Relaxed structures from a DFT study of an O vacancy near the interface of amorphous HfO2 on amorphous InGa3Zn2O8

They can include metastable forms and reference structures, such as a clean host or a free molecule. Learned potentials proposed many of the starting structures, and made any amorphous part.

A reaction's end (Ga30H2Hf40In10O159Zn20), relaxed in r2SCAN:
261
Lattice="11 0 0 0 11 0 0 0 25.96" pbc="T T T"
Ga 0.876 4.825 0.224
O 0.641 1.322 0.357
Ga 1.841 9.331 0.544
O 4.302 10.985 0.632
O 4.548 5.719 0.702
O 0.627 7.972 0.757
O 10.285 5.802 0.95
O 3.491 8.452 0.897
Zn 4.791 1.884 0.992
In 9.736 2.445 1.085
O 7.696 9.972 1.304
Zn 7.295 0.862 1.718
O 1.861 5.504 1.683
O 7.197 5.87 1.698
Zn 7.109 7.973 1.788
In 9.79 9.841 1.825
O 1.032 10.346 1.892
Ga 1.41 1.297 2.11
O 3.166 2.029 2.143
O 6.25 2.611 2.119
Zn 5.763 4.563 2.131
Ga 4.524 9.774 2.082
O 0.598 3.056 2.339
Ga 0.529 6.772 2.269
O 9.086 7.797 2.273
O 9.335 0.874 2.454
O 8.889 3.72 2.533
Ga 8.909 5.598 2.525
In 3.485 6.773 2.475
Zn 2.67 3.836 2.701
O 5.26 8.08 2.835
O 5.774 0.053 2.97
O 1.714 7.869 3.148
O 4.27 4.912 3.365
O 3.337 10.169 3.435
Zn 7.596 2.819 3.643
O 10.599 5.802 3.554
Zn 4.064 1.002 3.679
Ga 1.494 9.678 3.708
Ga 0.192 4.072 3.872
O 1.175 0.77 4.007
O 10.334 9.657 3.963
O 8.168 6.084 4.253
In 10.093 0.808 4.504
O 1.924 4.282 4.541
In 9.102 7.959 4.465
Ga 6.763 10.666 4.46
Ga 5.496 7.905 4.694
O 7.143 8.901 4.652
O 8.019 1.02 4.907
O 3.47 6.91 4.857
O 10.244 2.976 5.003
O 6.603 3.586 5.054
O 3.701 1.978 5.225
Ga 3.492 5.061 5.158
Ga 7.218 5.211 5.521
O 1.645 9.388 5.581
O 5.885 6.447 5.703
O 5.899 0.246 5.981
In 1.921 1.234 5.973
Zn 5.092 2.887 6.123
Ga 2.789 8.082 6.081
O 4.604 8.723 6.321
O 9.761 7.934 6.438
O 10.829 0.357 6.553
Zn 0.027 9.359 6.68
Ga 7.469 1.137 6.759
Ga 10.475 3.409 6.776
O 4.096 4.504 6.831
Ga 4.763 10.403 7.122
O 1.123 2.712 7.242
O 10.505 5.179 7.212
O 7.896 5.243 7.264
O 3.062 0.071 7.414
Zn 5.679 7.267 7.4
O 6.309 2.344 7.567
O 9.113 2.348 7.565
Ga 9.101 6.655 7.587
O 2.064 7.516 7.686
O 8.322 10.794 7.795
Zn 0.971 5.946 8.026
Ga 9.936 0.67 8.219
O 7.405 7.696 8.244
In 7.696 3.633 8.634
Ga 4.255 4.663 8.723
O 0.396 9.857 8.693
O 5.769 10.447 8.659
Zn 1.882 2.512 8.918
O 4.566 6.655 8.876
Ga 7.449 9.466 8.87
Ga 2.217 10.336 8.882
Zn 5.463 1.52 9.192
O 10.229 6.932 9.163
O 3.811 2.887 9.255
O 2.373 5.466 9.427
Ga 2.867 7.415 9.428
O 3.483 9.192 9.589
O 6.024 4.607 9.658
O 2.017 0.752 10.022
Ga 10.725 8.664 9.996
O 9.906 1.081 10.089
O 7.183 2.044 10.053
In 6.316 6.657 10.189
O 8.946 9.383 10.154
O 8.875 4.186 10.414
O 6.407 8.849 10.537
O 1.036 3.116 10.571
Ga 9.58 5.891 10.592
O 1.373 7.81 10.632
Ga 4.851 9.917 10.709
O 4.905 0.743 10.898
Ga 8.267 0.95 11.034
Ga 1.716 4.775 11.024
Zn 0.506 0.337 11.094
O 8.183 6.893 11.138
In 3.339 2.002 11.281
Zn 7.046 3.477 11.465
O 0.016 5.359 11.646
In 10.245 2.985 11.697
Ga 7.956 8.798 11.683
O 3.199 4.046 11.882
O 5.062 6.656 11.883
O 0.059 9.564 11.866
O 7.718 10.706 12.271
O 4.437 9.39 12.425
O 8.308 2.223 12.498
Ga 4.522 5.086 12.548
Ga 1.141 8.099 12.531
O 10.84 1.148 12.742
H 8.051 5.645 12.744
O 5.95 3.981 12.908
O 2.681 0.98 12.978
O 2.168 6.459 12.966
Zn 5.641 8.07 13.165
H 8.149 5.131 13.278
O 0.603 3.56 13.41
O 10.597 7.414 13.432
O 7.555 8.229 13.377
Zn 10.158 10.353 13.383
Zn 3.386 10.266 13.667
Hf 0.413 5.553 13.772
Hf 7.304 0.774 14.091
Hf 1.271 1.784 14.132
O 2.032 8.705 14.18
O 4.26 5.291 14.443
Zn 8.831 7.251 14.448
O 5.601 1.983 14.696
Hf 3.168 6.993 14.771
O 8.835 10.626 14.755
O 9.766 5.426 14.916
Hf 5.688 3.989 15.02
O 4.912 7.987 14.985
O 0.503 10.932 15.072
O 8.341 2.094 15.316
O 6.071 10.6 15.287
O 1.597 5.706 15.419
O 2.765 2.377 15.488
O 7.304 4.899 15.648
O 3.234 10.564 15.593
O 0.032 2.337 15.745
Hf 9.181 3.864 15.983
Hf 9.825 0.776 16.121
Hf 4.521 0.994 16.129
O 7.948 7.753 16.159
Hf 1.466 9.5 16.195
Hf 6.193 8.834 16.419
O 10.918 7.926 16.645
O 2.656 7.679 16.675
O 5.289 3.857 16.993
Hf 1.765 3.014 17.15
O 10.991 4.26 17.098
Hf 0.915 6.262 17.275
O 5.476 7.147 17.537
O 10.276 10.31 17.465
O 5.894 1.171 17.6
Hf 9.141 8.423 17.735
O 8.493 4.27 17.764
Hf 6.852 5.611 17.76
O 7.571 9.727 17.823
O 9.437 1.808 17.874
O 3.434 1.87 17.885
O 2.152 10.063 17.924
O 5.005 9.652 17.968
O 2.27 4.791 18.088
O 0.955 1.791 18.515
Hf 3.717 8.074 18.476
O 8.246 6.81 18.681
Hf 5.246 2.823 18.795
Hf 10.123 3.636 18.977
O 10.805 5.744 18.984
O 1.676 7.456 19
Hf 10.084 0.394 19.227
Hf 6.419 10.928 19.209
Hf 2.675 0.49 19.334
O 6.082 4.738 19.366
O 10.166 8.407 19.526
O 3.862 6.469 19.729
O 6.914 2.064 19.764
O 4.622 0.914 19.967
Hf 1.816 5.578 20.037
O 3.254 9.413 20.103
O 8.386 10.777 20.094
O 0.777 10.788 20.178
O 8.888 4.492 20.281
O 4.186 3.443 20.441
O 0.766 3.855 20.354
O 9.876 2.046 20.457
Hf 9.484 6.483 20.475
Hf 0.972 8.767 20.555
O 6.159 9.75 20.93
O 2.365 1.602 21.116
Hf 4.781 5.309 21.21
Hf 7.615 3.214 21.275
O 0.447 6.773 21.297
O 8.071 7.683 21.295
Hf 0.549 2.227 21.576
O 2.695 5.575 21.818
Hf 8.128 9.617 21.808
O 6.681 4.887 21.949
Hf 4.387 9.034 21.883
O 10.315 9.451 21.92
Hf 4.21 2.01 22.022
O 5.329 7.172 22.02
O 2.294 8.434 22.165
O 6.236 2.115 22.471
O 9.171 5.723 22.452
O 4.227 10.955 22.504
O 8.709 2.815 22.925
O 4.291 3.967 22.913
Hf 7.269 6.669 22.953
O 0.474 3.461 23.121
Hf 1.646 6.76 23.138
O 0.456 0.908 23.235
O 7.255 8.688 23.485
O 8.713 10.743 23.473
Hf 10.694 10.122 23.761
Hf 9.654 4.39 23.89
O 3.174 1.707 23.994
O 0.311 8.173 23.961
O 4.312 8.913 24.008
Hf 7.111 2.179 24.396
O 5.829 5.95 24.442
O 3.132 6.366 24.421
O 0.325 5.77 24.522
O 6.081 0.289 24.64
Hf 3.928 10.848 24.552
Hf 1.28 2.189 24.671
O 8.512 6.492 24.715
Hf 4.168 4.479 24.817
O 1.929 10.255 24.925
O 8.04 3.895 25.069
Hf 7.52 9.97 25.154
O 5.435 2.975 25.377
Hf 10.194 7.338 25.427
Hf 4.677 7.447 25.373
O 10.682 3.484 25.512
O 2.344 3.818 25.466
O 9.627 9.397 25.509
O 8.219 1.238 25.84
Zn 7.205 5.451 25.817
O 6.343 8.371 25.937

A reaction's end (Ga30H2Hf40In10O159Zn20), relaxed in r2SCAN:
261
Lattice="11 0 0 0 11 0 0 0 25.96" pbc="T T T"
Ga 0.881 4.819 0.171
O 0.657 1.33 0.392
Ga 1.808 9.363 0.554
O 4.521 5.723 0.736
O 4.302 10.983 0.656
O 10.287 5.825 0.926
O 0.463 8.115 0.854
O 3.437 8.449 0.903
Zn 4.796 1.877 0.994
In 9.768 2.437 1.1
O 7.722 9.958 1.276
O 1.837 5.516 1.648
Zn 7.312 0.842 1.691
O 7.186 5.848 1.691
Zn 7.082 7.969 1.761
In 9.805 9.792 1.807
O 1.071 10.378 1.951
Ga 1.426 1.297 2.141
O 6.244 2.62 2.131
Zn 5.715 4.569 2.073
Ga 4.511 9.773 2.089
O 3.179 2.03 2.18
Ga 0.515 6.774 2.253
O 9.009 7.77 2.337
O 0.607 3.044 2.378
O 9.351 0.85 2.463
Ga 8.894 5.621 2.531
In 3.473 6.764 2.461
O 8.918 3.729 2.555
Zn 2.638 3.844 2.699
O 5.237 8.081 2.844
O 5.787 0.059 2.969
O 1.719 7.855 3.143
O 4.242 4.904 3.374
O 10.595 5.808 3.545
O 3.363 10.163 3.486
Zn 7.564 2.872 3.623
Zn 4.066 1.01 3.714
Ga 1.517 9.663 3.732
Ga 0.158 4.077 3.88
O 10.308 9.639 3.968
O 1.179 0.775 4.069
O 8.181 6.052 4.292
In 10.086 0.794 4.502
In 9.05 7.962 4.492
Ga 6.741 10.668 4.474
O 1.894 4.283 4.557
Ga 5.436 7.904 4.706
O 7.093 8.902 4.693
O 8.019 0.991 4.933
O 3.472 6.912 4.865
O 10.237 2.981 5.036
O 6.602 3.574 5.087
Ga 3.462 5.061 5.161
O 3.684 2.001 5.254
Ga 7.206 5.205 5.551
O 1.614 9.331 5.588
O 5.889 6.457 5.707
O 5.854 0.264 5.973
In 1.894 1.306 6.015
Ga 2.744 8.029 6.117
Zn 5.06 2.926 6.167
O 4.553 8.72 6.332
O 10.81 0.354 6.55
O 9.728 7.922 6.456
Zn 0.011 9.339 6.683
Ga 7.455 1.132 6.767
Ga 10.417 3.425 6.81
O 4.068 4.55 6.837
Ga 4.699 10.412 7.106
O 1.036 2.694 7.321
O 7.915 5.223 7.279
O 10.501 5.169 7.33
O 2.998 0.083 7.406
Zn 5.649 7.259 7.399
O 9.078 2.332 7.584
O 6.311 2.353 7.564
Ga 9.103 6.651 7.633
O 1.994 7.433 7.68
O 8.312 10.78 7.779
Ga 9.938 0.631 8.23
O 7.39 7.681 8.221
Zn 0.902 5.889 8.315
O 5.765 10.447 8.592
In 7.675 3.639 8.679
O 0.334 9.88 8.663
Ga 4.156 4.687 8.782
Ga 7.421 9.455 8.841
O 4.523 6.691 8.855
Ga 2.139 10.419 8.914
Zn 1.696 2.705 9.05
O 3.718 2.878 9.109
Zn 5.455 1.571 9.152
O 10.17 6.96 9.239
Ga 2.833 7.433 9.4
O 3.438 9.233 9.468
O 5.971 4.645 9.571
O 2.358 5.505 9.604
O 1.866 0.808 10.052
O 9.918 1.041 10.067
O 7.167 2.076 10.085
Ga 10.687 8.759 10.056
O 8.883 9.399 10.145
In 6.275 6.665 10.167
O 8.83 4.217 10.458
O 6.345 8.853 10.454
O 1.366 7.908 10.556
Ga 4.81 9.935 10.598
O 4.816 0.748 10.742
Ga 9.49 5.937 10.695
O 1.085 3.27 10.756
Ga 8.306 0.945 11.001
In 3.305 2.044 11.161
O 8.081 6.937 11.18
Zn 0.425 0.441 11.313
Ga 1.854 4.871 11.487
Zn 7.21 3.457 11.554
O 3.585 4.071 11.612
Ga 7.841 8.85 11.671
O 10.886 5.425 11.75
O 0.046 9.603 11.844
O 5.046 6.715 11.859
In 10.264 3.182 12.008
O 7.556 10.73 12.165
O 4.318 9.428 12.291
Ga 1.301 8.116 12.444
O 8.389 2.115 12.494
Ga 4.753 5.081 12.509
O 2.157 6.408 12.769
O 0.117 1.468 12.889
O 2.922 1.143 12.995
O 6.267 4.17 12.979
Zn 5.506 8.179 13.127
O 1.401 3.999 13.28
O 7.408 8.37 13.384
H 9.025 5.96 13.504
O 10.794 7.673 13.536
Zn 3.404 10.351 13.62
Zn 10.22 9.521 13.732
Hf 0.074 5.674 13.858
Hf 1.631 2.22 14.03
O 9.966 3.97 14.046
Hf 7.406 0.714 14.05
O 2.255 8.652 14.064
O 4.291 5.208 14.361
Zn 8.231 6.941 14.406
O 5.776 2.01 14.673
Hf 3.167 6.878 14.675
O 8.872 10.55 14.683
Hf 5.74 3.978 15.03
O 4.917 7.894 14.962
O 0.399 10.461 15.044
O 6.074 10.58 15.243
O 8.502 1.994 15.326
O 1.526 5.765 15.309
O 3.15 2.578 15.515
O 3.251 10.644 15.544
O 7.416 4.943 15.562
H 10.095 5.832 15.709
O 0.589 1.973 15.765
Hf 9.186 3.832 15.882
Hf 10.017 0.682 15.987
Hf 4.622 0.998 16.086
Hf 1.635 9.384 16.131
O 7.906 7.703 16.153
Hf 6.161 8.809 16.403
O 2.723 7.573 16.619
O 10.995 7.983 16.722
O 5.478 3.908 17.035
O 0.027 4.069 17
Hf 1.887 2.915 17.162
Hf 0.825 6.178 17.158
O 10.078 10.311 17.471
O 5.977 1.161 17.584
O 5.491 7.124 17.552
Hf 9.152 8.393 17.704
O 9.627 1.832 17.76
O 8.499 4.255 17.758
Hf 6.887 5.578 17.797
O 7.503 9.615 17.84
O 3.527 1.796 17.881
O 4.952 9.649 17.905
O 2.143 10.017 17.908
O 2.251 4.765 18.025
Hf 3.726 8.008 18.443
O 1.085 1.723 18.6
O 8.26 6.79 18.705
Hf 5.316 2.79 18.8
Hf 10.123 3.616 18.906
O 10.792 5.686 18.912
O 1.691 7.422 18.977
Hf 10.121 0.412 19.168
Hf 6.445 10.876 19.17
Hf 2.714 0.425 19.314
O 6.138 4.708 19.431
O 10.168 8.354 19.512
O 3.877 6.392 19.687
O 6.961 2.047 19.765
O 4.672 0.885 19.97
Hf 1.832 5.551 19.965
O 8.411 10.753 20.048
O 3.291 9.365 20.084
O 0.775 10.739 20.173
O 0.792 3.832 20.332
O 8.931 4.481 20.306
O 9.886 2.043 20.41
O 4.212 3.4 20.422
Hf 9.491 6.464 20.458
Hf 0.977 8.724 20.492
O 6.165 9.7 20.878
O 2.406 1.52 21.129
Hf 4.79 5.276 21.192
Hf 7.632 3.22 21.256
O 0.447 6.732 21.267
O 8.078 7.65 21.313
Hf 0.591 2.189 21.502
O 2.703 5.553 21.774
Hf 8.122 9.601 21.761
Hf 4.404 9.009 21.862
O 10.293 9.394 21.913
Hf 4.245 1.966 21.992
O 6.686 4.875 21.986
O 5.313 7.142 22.009
O 2.301 8.408 22.129
O 6.258 2.108 22.482
O 9.167 5.728 22.529
O 4.289 10.925 22.518
O 8.741 2.748 22.89
O 4.286 3.931 22.899
Hf 7.252 6.668 22.962
O 0.529 3.401 23.091
Hf 1.658 6.743 23.081
O 0.451 0.884 23.217
O 7.137 8.723 23.424
O 8.687 10.721 23.443
Hf 10.674 10.106 23.715
Hf 9.726 4.29 23.8
O 3.204 1.679 24
O 0.381 8.182 23.983
O 4.262 8.886 24.011
Hf 7.127 2.201 24.393
O 3.109 6.324 24.416
O 0.316 5.756 24.489
O 5.798 5.945 24.465
Hf 3.957 10.83 24.556
O 6.107 0.301 24.69
Hf 1.306 2.123 24.66
Hf 4.163 4.455 24.781
O 8.412 6.749 24.775
O 8.05 3.976 24.953
O 1.942 10.306 24.958
Hf 7.511 9.913 25.105
O 5.453 2.99 25.4
Hf 10.2 7.331 25.382
Hf 4.63 7.431 25.368
O 10.692 3.466 25.499
O 2.346 3.786 25.459
O 9.616 9.414 25.467
Zn 7.247 5.492 25.791
O 8.242 1.333 25.875
O 6.265 8.399 25.956

A reaction's end (Ga30H2Hf40In10O159Zn20), relaxed in r2SCAN:
261
Lattice="11 0 0 0 11 0 0 0 25.96" pbc="T T T"
Ga 0.856 4.824 0.226
O 0.625 1.324 0.365
Ga 1.822 9.335 0.551
O 4.287 10.985 0.636
O 4.527 5.72 0.705
O 0.595 7.985 0.767
O 3.471 8.454 0.9
Zn 4.776 1.883 0.996
O 10.267 5.805 0.951
In 9.718 2.444 1.088
O 7.683 9.975 1.304
Zn 7.281 0.862 1.721
O 1.844 5.507 1.682
O 7.179 5.87 1.7
Zn 7.09 7.976 1.789
In 9.778 9.838 1.827
O 1.02 10.35 1.903
Ga 1.397 1.3 2.118
O 3.153 2.03 2.148
O 6.236 2.61 2.122
Zn 5.752 4.561 2.14
Ga 4.508 9.776 2.088
O 0.584 3.058 2.344
Ga 0.515 6.775 2.271
O 9.064 7.799 2.279
O 9.321 0.873 2.456
O 8.872 3.722 2.534
Ga 8.893 5.6 2.526
In 3.472 6.773 2.477
Zn 2.656 3.838 2.703
O 5.244 8.082 2.838
O 5.761 0.056 2.976
O 1.705 7.87 3.147
O 4.255 4.914 3.367
O 3.325 10.174 3.444
Zn 7.582 2.819 3.648
O 10.585 5.805 3.555
Zn 4.053 1.008 3.687
Ga 1.486 9.676 3.718
Ga 0.18 4.078 3.875
O 1.166 0.775 4.017
O 10.32 9.657 3.969
O 8.155 6.082 4.252
In 10.082 0.81 4.506
O 1.912 4.285 4.544
In 9.081 7.96 4.47
Ga 6.748 10.669 4.467
Ga 5.473 7.905 4.7
O 7.123 8.903 4.659
O 8.008 1.021 4.912
O 3.468 6.914 4.86
O 10.23 2.984 5.008
O 6.586 3.587 5.056
O 3.693 1.996 5.227
Ga 3.482 5.063 5.162
Ga 7.208 5.21 5.523
O 1.63 9.368 5.586
O 5.884 6.453 5.71
O 5.891 0.249 5.991
In 1.912 1.259 5.978
Zn 5.08 2.897 6.143
Ga 2.776 8.069 6.097
O 4.59 8.723 6.331
O 9.744 7.932 6.442
O 10.826 0.361 6.551
Zn 0.009 9.358 6.67
Ga 7.464 1.14 6.765
Ga 10.453 3.422 6.781
O 4.085 4.519 6.837
Ga 4.753 10.405 7.13
O 10.515 5.184 7.241
O 1.096 2.718 7.256
O 7.906 5.23 7.256
O 3.05 0.074 7.396
Zn 5.686 7.273 7.405
O 6.308 2.347 7.576
O 9.102 2.348 7.57
Ga 9.11 6.642 7.592
O 2.055 7.486 7.696
O 8.32 10.797 7.803
Zn 0.97 5.918 8.115
Ga 9.939 0.674 8.217
O 7.416 7.683 8.257
In 7.687 3.638 8.646
Ga 4.256 4.681 8.738
O 0.376 9.85 8.683
O 5.766 10.443 8.664
Zn 1.869 2.586 8.928
O 4.576 6.672 8.878
Ga 7.452 9.462 8.866
Ga 2.195 10.347 8.86
Zn 5.46 1.561 9.207
O 3.811 2.898 9.219
O 10.208 6.924 9.19
Ga 2.877 7.423 9.427
O 2.396 5.485 9.501
O 3.467 9.206 9.56
O 6.025 4.625 9.655
O 1.972 0.764 9.987
Ga 10.714 8.658 9.99
O 9.918 1.099 10.089
O 7.174 2.081 10.093
In 6.335 6.66 10.198
O 8.943 9.379 10.16
O 8.893 4.176 10.421
O 6.411 8.844 10.519
Ga 9.563 5.893 10.63
O 1.364 7.82 10.622
O 1.183 3.153 10.662
Ga 4.858 9.933 10.654
O 4.867 0.753 10.871
Ga 8.278 0.971 11.037
Zn 0.501 0.303 11.091
In 3.292 2.006 11.249
Ga 1.835 4.852 11.18
O 8.173 6.863 11.24
Zn 7.178 3.527 11.522
O 0.004 5.318 11.645
In 10.324 2.986 11.683
Ga 7.94 8.816 11.682
O 3.374 4.027 11.872
O 5.044 6.669 11.871
O 0.045 9.546 11.877
O 7.66 10.729 12.246
O 4.436 9.389 12.365
O 8.374 2.21 12.517
Ga 1.13 8.067 12.511
Ga 4.668 5.067 12.556
O 10.88 1.145 12.739
O 2.142 6.362 12.872
O 2.706 0.97 12.967
O 6.197 4.146 13.005
Zn 5.612 8.083 13.139
O 0.751 3.552 13.393
O 7.511 8.285 13.378
Zn 10.206 10.348 13.415
O 10.6 7.408 13.466
Zn 3.414 10.262 13.617
Hf 0.354 5.514 13.748
Hf 7.299 0.782 14.068
Hf 1.308 1.766 14.13
O 2.075 8.651 14.115
Zn 8.75 7.191 14.329
O 4.252 5.242 14.441
O 9.553 5.227 14.563
O 5.599 2.016 14.688
Hf 3.16 6.947 14.733
O 8.839 10.67 14.726
O 4.897 7.95 14.965
Hf 5.716 4.011 15.063
O 0.501 10.898 15.082
O 8.311 2.113 15.346
O 6.075 10.608 15.271
O 1.513 5.754 15.392
O 2.781 2.364 15.499
O 3.273 10.551 15.538
O 0.037 2.323 15.72
O 7.284 4.972 15.75
Hf 9.138 3.86 15.968
Hf 9.819 0.785 16.122
Hf 4.519 1 16.114
O 7.988 7.84 16.083
Hf 1.53 9.48 16.148
Hf 6.187 8.824 16.389
H 9.668 6.284 16.506
O 2.698 7.645 16.653
O 0.014 8.043 16.654
O 5.299 3.866 17.041
Hf 1.747 3.01 17.141
O 10.971 4.251 17.06
H 9.528 6.035 17.204
Hf 0.898 6.291 17.279
O 5.491 7.132 17.532
O 10.151 10.334 17.49
O 5.874 1.155 17.599
Hf 9.126 8.442 17.714
O 8.471 4.242 17.791
Hf 6.81 5.568 17.827
O 7.519 9.677 17.848
O 9.435 1.827 17.873
O 3.418 1.867 17.886
O 4.976 9.632 17.943
O 2.127 10.095 17.886
O 2.245 4.799 18.059
O 0.936 1.804 18.515
Hf 3.729 8.04 18.467
O 8.21 6.812 18.688
Hf 5.218 2.79 18.821
Hf 10.114 3.626 18.969
O 10.8 5.729 18.983
O 1.68 7.445 18.989
Hf 10.054 0.403 19.236
Hf 6.392 10.902 19.207
Hf 2.65 0.482 19.324
O 6.083 4.679 19.446
O 10.16 8.38 19.509
O 3.863 6.432 19.719
O 6.891 2.034 19.772
O 4.595 0.899 19.965
Hf 1.811 5.563 20.032
O 3.233 9.396 20.084
O 8.361 10.763 20.089
O 0.754 10.773 20.157
O 8.887 4.49 20.291
O 0.766 3.847 20.355
O 9.855 2.051 20.463
O 4.139 3.43 20.452
Hf 9.468 6.484 20.474
Hf 0.958 8.757 20.541
O 6.132 9.737 20.929
O 2.337 1.579 21.121
Hf 4.763 5.293 21.238
Hf 7.585 3.221 21.263
O 0.437 6.766 21.287
O 8.052 7.681 21.299
Hf 0.53 2.228 21.58
O 2.679 5.578 21.818
Hf 8.105 9.614 21.808
Hf 4.36 9.028 21.881
O 10.293 9.447 21.912
Hf 4.18 2.002 22.031
O 6.664 4.886 21.984
O 5.304 7.168 22.02
O 2.273 8.434 22.16
O 6.208 2.118 22.468
O 9.16 5.735 22.46
O 4.205 10.948 22.506
O 8.682 2.822 22.915
O 4.264 3.963 22.925
Hf 7.252 6.672 22.96
O 0.456 3.462 23.125
Hf 1.626 6.758 23.137
O 0.431 0.909 23.24
O 7.23 8.691 23.486
O 8.693 10.743 23.468
Hf 10.672 10.119 23.753
Hf 9.633 4.388 23.886
O 3.152 1.701 23.996
O 0.293 8.172 23.959
O 4.289 8.91 24.008
Hf 7.088 2.182 24.392
O 5.808 5.954 24.449
O 3.11 6.367 24.423
O 0.307 5.77 24.524
O 6.06 0.291 24.638
Hf 3.909 10.844 24.556
Hf 1.26 2.186 24.676
O 8.49 6.5 24.723
Hf 4.147 4.482 24.829
O 1.91 10.256 24.93
O 8.019 3.897 25.066
Hf 7.502 9.974 25.155
O 5.415 2.976 25.38
Hf 10.176 7.338 25.426
Hf 4.657 7.449 25.376
O 10.66 3.484 25.513
O 2.324 3.815 25.472
O 9.608 9.398 25.503
O 8.198 1.24 25.836
Zn 7.186 5.451 25.819
O 6.319 8.379 25.941
